Relaxed point defects in Hf3Si2 (P4/mbm)

Each is one defect in a periodic cell, named by the atoms that it adds and removes. Nearby atoms may have rearranged, and its site needn't be the most stable one. Unless it was free, the lattice is the bulk crystal's, which may come from another functional.

Ga in place of one Hf atom (GaHf35Si24), relaxed in r2SCAN:
60
Lattice="7.0014 7.0014 0 -7.0014 7.0014 0 0 0 10.9753" pbc="T T T"
Ga 0 0 0
Si 0.887 2.687 0
Hf -3.501 3.501 0
Hf 3.501 3.501 0
Si -0.866 4.367 0
Si -4.315 6.114 0
Si 2.634 6.136 0
Hf 0 7.001 0
Si -2.634 7.867 0
Si 4.315 7.888 0
Si 0.866 9.636 0
Si -0.887 11.316 0
Hf -1.204 2.277 1.816
Hf 1.212 4.711 1.827
Hf -2.29 5.789 1.827
Hf 4.724 5.798 1.816
Hf -4.724 8.205 1.816
Hf 2.29 8.213 1.827
Hf -1.212 9.292 1.827
Hf 1.204 11.725 1.816
Hf -3.501 3.501 3.639
Hf 3.501 3.501 3.639
Hf 0 0 3.712
Si 0.869 2.622 3.655
Si -0.868 4.358 3.651
Si -4.38 6.132 3.655
Si 2.643 6.133 3.651
Hf 0 7.001 3.653
Si -2.643 7.869 3.651
Si 4.38 7.871 3.655
Si 0.868 9.644 3.651
Si -0.869 11.381 3.655
Hf -1.209 2.291 5.488
Hf 1.214 4.711 5.488
Hf -2.29 5.788 5.488
Hf 4.71 5.792 5.488
Hf -4.71 8.211 5.488
Hf 2.29 8.215 5.488
Hf -1.214 9.291 5.488
Hf 1.209 11.712 5.488
Hf 0 0 7.263
Si 0.869 2.622 7.32
Hf -3.501 3.501 7.337
Hf 3.501 3.501 7.337
Si -0.868 4.358 7.325
Si -4.38 6.132 7.32
Si 2.643 6.133 7.325
Hf 0 7.001 7.322
Si -2.643 7.869 7.325
Si 4.38 7.871 7.32
Si 0.868 9.644 7.325
Si -0.869 11.381 7.32
Hf 1.212 4.711 9.148
Hf -2.29 5.789 9.148
Hf 2.29 8.213 9.148
Hf -1.212 9.292 9.148
Hf -1.204 2.277 9.16
Hf 4.724 5.798 9.16
Hf -4.724 8.205 9.16
Hf 1.204 11.725 9.16
